Relaxed structures: R-3m KSmS2(10-14) on P21/c SrBiO3(10-1)

3 cells of KSmS2(10-14) on 2 of SrBiO3(10-1), with [20-2-1] along [101]; the film is strained by −0.8% and −2.5% in the plane and +0.9% along its normal. The learned potential PET-MAD placed the film on the substrate, for up to three pairs of terminations. DFT then relaxed up to 6 Å on each side of the interface, with the rest of the substrate held and the rest of the film rigid, and the same atoms of each slab alone.

The interface (32 Bi, 21 K, 96 O, 42 S, 21 Sm and 32 Sr atoms), relaxed in r2SCAN+rVV10:
244
Lattice="0 8.4787 0 -12.2413 0 0 0 0 57.6" pbc="T T F"
O -8.004 8.45 7.126
O -1.884 8.45 7.126
O -11.297 8.107 7.468
O -5.177 8.107 7.468
Sr -6.446 1.707 7.838
Sr -0.325 1.707 7.838
O -9.944 2.08 8.263
O -3.824 2.08 8.263
Sr -6.747 6.578 8.349
Sr -0.627 6.578 8.349
Bi -9.475 4.231 8.359
Bi -3.354 4.231 8.359
Bi -9.568 8.473 8.386
Bi -3.447 8.473 8.386
O -7.435 3.989 8.661
O -1.314 3.989 8.661
O -9.111 6.495 8.992
O -2.99 6.495 8.992
O -7.335 0.515 9.751
O -1.214 0.515 9.751
O -10.314 0.254 10.41
O -4.193 0.254 10.41
O -10.066 4.09 10.379
O -3.945 4.09 10.379
O -12.087 6.453 10.748
O -5.967 6.453 10.748
Bi -6.126 0.008 11.349
Bi -0.005 0.008 11.349
Sr -8.858 2.09 11.256
Sr -2.738 2.09 11.256
Bi -12.13 4.245 11.328
Bi -6.01 4.245 11.328
Sr -9.474 6.399 11.41
Sr -3.353 6.399 11.41
O -6.29 2.029 11.966
O -0.169 2.029 11.966
O -7.876 7.989 12.444
O -1.756 7.989 12.444
O -8.011 4.676 12.588
O -1.89 4.676 12.588
O -11.071 8.041 13.056
O -4.95 8.041 13.056
O -10.937 4.729 13.199
O -4.816 4.729 13.199
O -9.436 2.22 13.689
O -3.316 2.22 13.689
Sr -6.431 6.366 14.228
Sr -0.31 6.366 14.228
Bi -9.181 0 14.306
Bi -3.06 0 14.306
Bi -9.181 4.239 14.306
Bi -3.06 4.239 14.306
Sr -11.931 2.113 14.384
Sr -5.811 2.113 14.384
O -8.926 6.259 14.923
O -2.805 6.259 14.923
O -7.425 3.75 15.413
O -1.305 3.75 15.413
O -7.291 0.437 15.556
O -1.17 0.437 15.556
O -10.351 3.802 16.024
O -4.231 3.802 16.024
O -10.486 0.489 16.168
O -4.365 0.489 16.168
O -11.986 6.46 16.657
O -5.865 6.46 16.657
Sr -8.871 2.127 17.197
Sr -2.75 2.127 17.197
Bi -6.121 0 17.274
Bi 0 0 17.274
Bi -6.121 4.239 17.274
Bi 0 4.239 17.274
Sr -9.491 6.352 17.352
Sr -3.37 6.352 17.352
O -6.376 2.019 17.891
O -0.255 2.019 17.891
O -7.876 7.989 18.381
O -1.756 7.989 18.381
O -8.011 4.677 18.524
O -1.89 4.677 18.524
O -11.071 8.042 18.992
O -4.95 8.042 18.992
O -10.937 4.729 19.136
O -4.816 4.729 19.136
O -9.436 2.22 19.626
O -3.316 2.22 19.626
Bi -9.181 0 20.242
Bi -3.06 0 20.242
Bi -9.181 4.239 20.242
Bi -3.06 4.239 20.242
Sr -6.431 6.366 20.165
Sr -0.31 6.366 20.165
Sr -11.931 2.113 20.32
Sr -5.811 2.113 20.32
O -8.926 6.259 20.859
O -2.805 6.259 20.859
O -7.425 3.75 21.349
O -1.305 3.75 21.349
O -7.291 0.437 21.492
O -1.17 0.437 21.492
O -10.351 3.802 21.961
O -4.231 3.802 21.961
O -10.486 0.489 22.104
O -4.365 0.489 22.104
O -11.986 6.46 22.594
O -5.865 6.46 22.594
Sr -8.871 2.127 23.133
Sr -2.75 2.127 23.133
Bi -6.121 0 23.211
Bi 0 0 23.211
Bi -6.121 4.239 23.211
Bi 0 4.239 23.211
Sr -9.491 6.352 23.288
Sr -3.37 6.352 23.288
O -6.376 2.019 23.828
O -0.255 2.019 23.828
O -7.876 7.989 24.318
O -1.756 7.989 24.318
O -8.011 4.677 24.461
O -1.89 4.677 24.461
O -11.071 8.042 24.929
O -4.95 8.042 24.929
O -10.88 4.697 24.992
O -4.764 4.694 24.974
O -3.22 2.19 25.546
O -9.354 2.21 25.587
Bi -3.05 4.225 26.119
Sr -6.407 6.273 26.074
Sr -0.272 6.331 26.053
Bi -2.985 8.457 26.148
Sr -5.803 2.079 26.235
Bi -9.175 4.226 26.178
Bi -9.04 8.454 26.219
Sr -11.892 2.097 26.271
O -2.83 6.263 26.692
O -8.973 6.246 26.787
O -7.018 0.104 27.089
O -1.136 3.945 27.129
O -0.937 0.164 27.228
O -7.284 3.894 27.16
O -4.183 3.738 27.765
O -10.451 3.79 27.813
O -5.904 6.207 28.406
O -12.054 6.252 28.493
O -4.312 0.299 28.555
O -10.342 0.197 28.738
Bi -0.244 4.28 29.048
Sr -3.591 6.286 29.019
Bi -6.282 4.053 29.083
Bi -6.329 8.358 29.094
O -0.357 2.207 29.204
Sr -9.576 6.196 29.25
Bi -0.112 8.421 29.157
O -7.037 1.951 29.335
Sr -2.954 2.285 29.253
Sr -9.417 2.497 29.688
O -2.083 4.545 30.005
O -7.983 4.611 30.202
O -10.991 4.424 30.444
O -3.962 2.813 31.415
S -4.97 6.496 31.857
Sm -2.844 4.679 32.341
Sm -7.266 4.906 32.333
S -0.958 6.704 32.327
S -9.2 6.802 32.334
K -7.096 0.507 32.477
K -3.033 0.492 32.62
S -5.155 2.832 32.596
Sm -11.198 4.848 32.622
K -11.206 0.534 32.682
S -9.131 2.824 32.754
S -0.88 2.81 32.803
S -7.019 4.768 35.219
S -2.962 4.776 35.25
K -4.987 7.104 35.39
Sm -9.066 2.887 35.526
Sm -0.911 2.899 35.543
S -11.101 4.783 35.451
K -9.062 7.128 35.527
K -0.926 7.117 35.516
Sm -4.968 2.916 35.561
S -11.108 0.979 35.747
S -6.996 0.991 35.689
S -2.973 0.983 35.718
S -9.062 2.893 38.345
S -4.982 2.893 38.345
S -0.901 2.893 38.345
Sm -11.103 0.997 38.524
Sm -7.022 0.997 38.524
Sm -2.942 0.997 38.524
K -11.102 5.236 38.524
K -7.022 5.236 38.524
K -2.942 5.236 38.524
S -9.062 7.578 38.702
S -4.982 7.578 38.702
S -0.901 7.578 38.702
S -11.103 0.996 41.355
S -7.022 0.996 41.355
S -2.942 0.996 41.355
K -9.062 3.339 41.534
K -4.982 3.339 41.534
K -0.901 3.339 41.534
Sm -9.062 7.578 41.534
Sm -4.982 7.578 41.534
Sm -0.902 7.578 41.534
S -11.102 5.681 41.712
S -7.022 5.681 41.712
S -2.942 5.681 41.712
S -9.062 7.578 44.365
S -4.982 7.578 44.365
S -0.901 7.578 44.365
K -11.102 1.442 44.544
K -7.022 1.442 44.544
K -2.942 1.442 44.544
Sm -11.103 5.681 44.544
Sm -7.022 5.681 44.544
Sm -2.942 5.681 44.544
S -9.062 3.785 44.722
S -4.982 3.785 44.722
S -0.901 3.785 44.722
S -11.104 5.689 47.293
S -7.023 5.689 47.293
S -2.943 5.689 47.293
Sm -9.063 3.855 47.488
Sm -4.982 3.855 47.488
Sm -0.902 3.855 47.488
K -9.062 8.044 47.503
K -4.981 8.044 47.503
K -0.901 8.044 47.503
S -11.103 1.967 47.585
S -7.022 1.967 47.585
S -2.942 1.967 47.585
Sm -11.102 1.87 50.224
Sm -7.022 1.87 50.224
Sm -2.941 1.87 50.224
S -9.061 3.773 50.233
S -4.981 3.773 50.233
S -0.9 3.773 50.233
S -9.06 0.157 50.616
S -4.979 0.157 50.616
S -0.899 0.157 50.616
K -11.098 6.198 50.588
K -7.018 6.198 50.588
K -2.937 6.198 50.588

The strained slab of R-3m KSmS2(10-14) alone (21 K, 42 S and 21 Sm atoms), relaxed in r2SCAN+rVV10:
84
Lattice="0 8.4787 0 -12.2413 0 0 0 0 32" pbc="T T F"
K -11.081 0.642 6.828
K -7 0.641 6.827
K -2.919 0.642 6.825
S -9.041 6.737 6.821
S -4.96 6.737 6.822
S -0.88 6.737 6.821
S -9.041 3.022 7.175
S -4.96 3.022 7.175
S -0.88 3.022 7.175
Sm -11.081 4.966 7.192
Sm -7 4.966 7.192
Sm -2.92 4.966 7.192
S -11.081 4.867 9.882
S -7.001 4.867 9.882
S -2.92 4.867 9.882
Sm -9.041 2.927 9.979
Sm -4.96 2.927 9.979
Sm -0.88 2.927 9.979
K -9.041 7.224 9.991
K -4.961 7.224 9.992
K -0.88 7.224 9.991
S -11.081 1.057 10.165
S -7.001 1.057 10.165
S -2.92 1.057 10.165
S -9.041 2.984 12.814
S -4.96 2.984 12.814
S -0.88 2.984 12.814
Sm -11.081 1.087 12.993
Sm -7.001 1.087 12.993
Sm -2.92 1.087 12.993
K -11.081 5.326 12.993
K -7 5.326 12.993
K -2.92 5.326 12.993
S -9.041 7.669 13.172
S -4.96 7.669 13.172
S -0.88 7.669 13.172
S -11.081 1.087 15.825
S -7.001 1.087 15.825
S -2.92 1.087 15.825
K -9.041 3.429 16.003
K -4.96 3.429 16.003
K -0.88 3.429 16.003
Sm -9.041 7.669 16.003
Sm -4.96 7.669 16.003
Sm -0.88 7.669 16.003
S -11.081 5.772 16.182
S -7 5.772 16.182
S -2.92 5.772 16.182
S -9.041 7.668 18.834
S -4.96 7.668 18.834
S -0.88 7.668 18.834
K -11.081 1.532 19.013
K -7 1.532 19.013
K -2.92 1.532 19.013
Sm -11.081 5.772 19.013
Sm -7.001 5.772 19.013
Sm -2.92 5.772 19.013
S -9.041 3.875 19.192
S -4.96 3.875 19.192
S -0.88 3.875 19.192
S -11.082 5.779 21.762
S -7.002 5.779 21.762
S -2.921 5.779 21.762
Sm -9.041 3.945 21.957
Sm -4.961 3.945 21.957
Sm -0.88 3.945 21.957
K -9.04 8.134 21.972
K -4.96 8.134 21.972
K -0.879 8.134 21.972
S -11.081 2.057 22.055
S -7.001 2.057 22.055
S -2.92 2.057 22.055
Sm -11.081 1.96 24.694
Sm -7 1.96 24.694
Sm -2.92 1.96 24.694
S -9.04 3.863 24.702
S -4.959 3.863 24.702
S -0.879 3.863 24.702
S -9.039 0.247 25.085
S -4.958 0.247 25.085
S -0.878 0.247 25.085
K -11.076 6.288 25.057
K -6.996 6.288 25.057
K -2.916 6.288 25.057

The interface (32 Bi, 21 K, 96 O, 42 S, 21 Sm and 32 Sr atoms), relaxed in r2SCAN+rVV10:
244
Lattice="0 8.4787 0 -12.2413 0 0 0 0 56" pbc="T T F"
O -11.538 8.381 6.548
O -5.418 8.381 6.548
O -11.35 4.292 6.711
O -5.229 4.292 6.711
O -9.109 2.191 6.882
O -2.988 2.191 6.882
Sr -6.49 2.084 7.101
Sr -0.369 2.084 7.101
Bi -9.633 0.007 7.264
Bi -3.513 0.007 7.264
Sr -6.501 6.345 7.404
Sr -0.38 6.345 7.404
Bi -9.491 4.156 7.542
Bi -3.37 4.156 7.542
O -9.087 6.234 7.62
O -2.967 6.234 7.62
O -7.532 3.959 8.475
O -1.411 3.959 8.475
O -7.329 0.44 8.755
O -1.209 0.44 8.755
O -10.332 0.308 9.283
O -4.211 0.308 9.283
O -10.197 3.902 9.447
O -4.076 3.902 9.447
O -11.978 6.437 9.759
O -5.857 6.437 9.759
Sr -8.829 2.017 10.308
Sr -2.708 2.017 10.308
Bi -12.233 8.467 10.342
Bi -6.112 8.467 10.342
Bi -6.127 4.207 10.363
Bi -0.006 4.207 10.363
Sr -9.463 6.349 10.394
Sr -3.343 6.349 10.394
O -6.298 2.007 10.978
O -0.177 2.007 10.978
O -7.876 7.989 11.464
O -1.756 7.989 11.464
O -8.011 4.676 11.608
O -1.89 4.676 11.608
O -11.071 8.041 12.076
O -4.95 8.041 12.076
O -10.937 4.729 12.219
O -4.816 4.729 12.219
O -9.436 2.22 12.709
O -3.316 2.22 12.709
Sr -6.431 6.366 13.248
Sr -0.31 6.366 13.248
Bi -9.181 0 13.326
Bi -3.06 0 13.326
Bi -9.181 4.239 13.326
Bi -3.06 4.239 13.326
Sr -11.931 2.113 13.404
Sr -5.811 2.113 13.404
O -8.926 6.259 13.943
O -2.805 6.259 13.943
O -7.425 3.75 14.433
O -1.305 3.75 14.433
O -7.291 0.437 14.576
O -1.17 0.437 14.576
O -10.351 3.802 15.044
O -4.231 3.802 15.044
O -10.486 0.489 15.188
O -4.365 0.489 15.188
O -11.986 6.46 15.678
O -5.865 6.46 15.678
Sr -8.871 2.127 16.217
Sr -2.75 2.127 16.217
Bi -6.121 0 16.294
Bi 0 0 16.294
Bi -6.121 4.239 16.294
Bi 0 4.239 16.294
Sr -9.491 6.352 16.372
Sr -3.37 6.352 16.372
O -6.376 2.019 16.911
O -0.255 2.019 16.911
O -7.876 7.989 17.401
O -1.756 7.989 17.401
O -8.011 4.677 17.544
O -1.89 4.677 17.544
O -11.071 8.042 18.013
O -4.95 8.042 18.013
O -10.937 4.729 18.156
O -4.816 4.729 18.156
O -9.436 2.22 18.646
O -3.316 2.22 18.646
Sr -6.431 6.366 19.185
Sr -0.31 6.366 19.185
Bi -9.181 0 19.263
Bi -3.06 0 19.263
Sr -11.931 2.113 19.34
Sr -5.811 2.113 19.34
Bi -9.181 4.239 19.263
Bi -3.06 4.239 19.263
O -8.926 6.259 19.879
O -2.805 6.259 19.879
O -7.425 3.75 20.369
O -1.305 3.75 20.369
O -7.291 0.437 20.513
O -1.17 0.437 20.513
O -10.351 3.802 20.981
O -4.231 3.802 20.981
O -10.486 0.489 21.124
O -4.365 0.489 21.124
O -11.986 6.46 21.614
O -5.865 6.46 21.614
Bi -6.121 0 22.231
Bi 0 0 22.231
Sr -8.871 2.127 22.153
Sr -2.75 2.127 22.153
Bi -6.121 4.239 22.231
Bi 0 4.239 22.231
Sr -9.491 6.352 22.309
Sr -3.37 6.352 22.309
O -6.376 2.019 22.848
O -0.255 2.019 22.848
O -7.876 7.989 23.338
O -1.756 7.989 23.338
O -8.011 4.677 23.481
O -1.89 4.677 23.481
O -11.071 8.042 23.949
O -4.95 8.042 23.949
O -4.763 4.769 24.039
O -10.948 4.654 24.125
O -3.29 2.235 24.628
O -9.298 2.257 24.628
Sr -0.301 6.34 25.096
Sr -6.443 6.389 25.126
Bi -9.199 0.011 25.157
Bi -3.056 -0.001 25.173
Bi -9.148 4.26 25.215
Bi -3.08 4.256 25.194
Sr -5.886 2.039 25.338
Sr -11.917 2.194 25.32
O -9.016 6.294 25.753
O -2.802 6.264 25.78
O -7.168 4.075 26.163
O -1.211 3.898 26.323
O -7.303 0.148 26.447
O -1.244 0.486 26.407
O -10.612 0.518 26.785
O -4.345 3.68 26.879
O -10.121 3.894 27.02
O -4.404 0.508 27.145
O -5.714 6.387 27.475
O -12.134 6.511 27.54
Bi -6.125 4.241 28
Bi -0.017 0.055 28.1
Sr -2.731 2.05 28.082
Sr -9.649 6.242 28.104
Bi -6.149 0.029 28.172
Sr -3.28 6.359 28.19
Sr -9.309 1.958 28.347
O -6.814 2.141 28.324
Bi -0.31 4.32 28.319
O -0.05 2.119 28.445
O -2.241 4.296 28.982
O -1.835 8.254 29.196
O -10.554 8.282 29.346
O -8.476 4.818 29.824
S -8.302 6.088 30.91
S -4.283 6.125 31.126
K -6.373 3.63 31.346
S -0.11 5.997 31.359
Sm -2.12 7.932 31.409
K -2.243 3.782 31.536
Sm -10.493 7.97 31.529
S -4.241 1.364 31.587
K -10.338 3.717 31.587
Sm -6.189 7.952 31.621
S -8.326 1.267 31.663
S -0.179 1.417 31.804
S -6.272 7.909 34.314
S -2.222 7.933 34.338
K -4.221 5.574 34.433
S -10.338 7.919 34.403
Sm -0.173 1.323 34.537
Sm -8.342 1.353 34.514
Sm -4.203 1.37 34.501
K -8.325 5.572 34.515
K -0.169 5.593 34.504
S -6.282 3.248 34.661
S -10.348 3.254 34.702
S -2.206 3.254 34.709
S -8.319 1.356 37.339
S -4.238 1.356 37.339
S -0.158 1.356 37.339
Sm -10.359 3.252 37.517
Sm -6.278 3.252 37.517
Sm -2.198 3.252 37.517
K -10.359 7.492 37.517
K -6.278 7.492 37.517
K -2.198 7.492 37.517
S -8.318 5.149 37.696
S -4.238 5.149 37.696
S -0.158 5.149 37.696
S -10.359 3.252 40.349
S -6.278 3.252 40.349
S -2.198 3.252 40.349
K -8.318 0.91 40.528
K -4.238 0.91 40.528
K -0.158 0.91 40.528
Sm -8.319 5.149 40.527
Sm -4.238 5.149 40.527
Sm -0.158 5.149 40.527
S -10.359 7.046 40.706
S -6.278 7.046 40.706
S -2.198 7.046 40.706
S -8.319 5.149 43.359
S -4.238 5.149 43.359
S -0.158 5.149 43.359
K -10.359 2.807 43.538
K -6.278 2.807 43.538
K -2.198 2.807 43.538
Sm -10.359 7.046 43.537
Sm -6.278 7.046 43.537
Sm -2.198 7.046 43.537
S -8.318 0.464 43.716
S -4.238 0.464 43.716
S -0.158 0.464 43.716
S -10.36 7.039 46.287
S -6.279 7.039 46.287
S -2.199 7.039 46.287
Sm -8.319 0.394 46.481
Sm -4.239 0.394 46.481
Sm -0.158 0.394 46.481
K -8.318 4.684 46.497
K -4.237 4.684 46.497
K -0.157 4.684 46.497
S -10.359 2.282 46.579
S -6.278 2.282 46.579
S -2.198 2.282 46.579
S -8.318 0.476 49.226
S -4.237 0.476 49.226
S -0.157 0.476 49.226
Sm -10.358 2.379 49.218
Sm -6.278 2.379 49.218
Sm -2.197 2.379 49.218
S -8.316 4.092 49.609
S -4.236 4.092 49.609
S -0.155 4.092 49.609
K -10.354 6.53 49.581
K -6.274 6.53 49.581
K -2.193 6.53 49.581
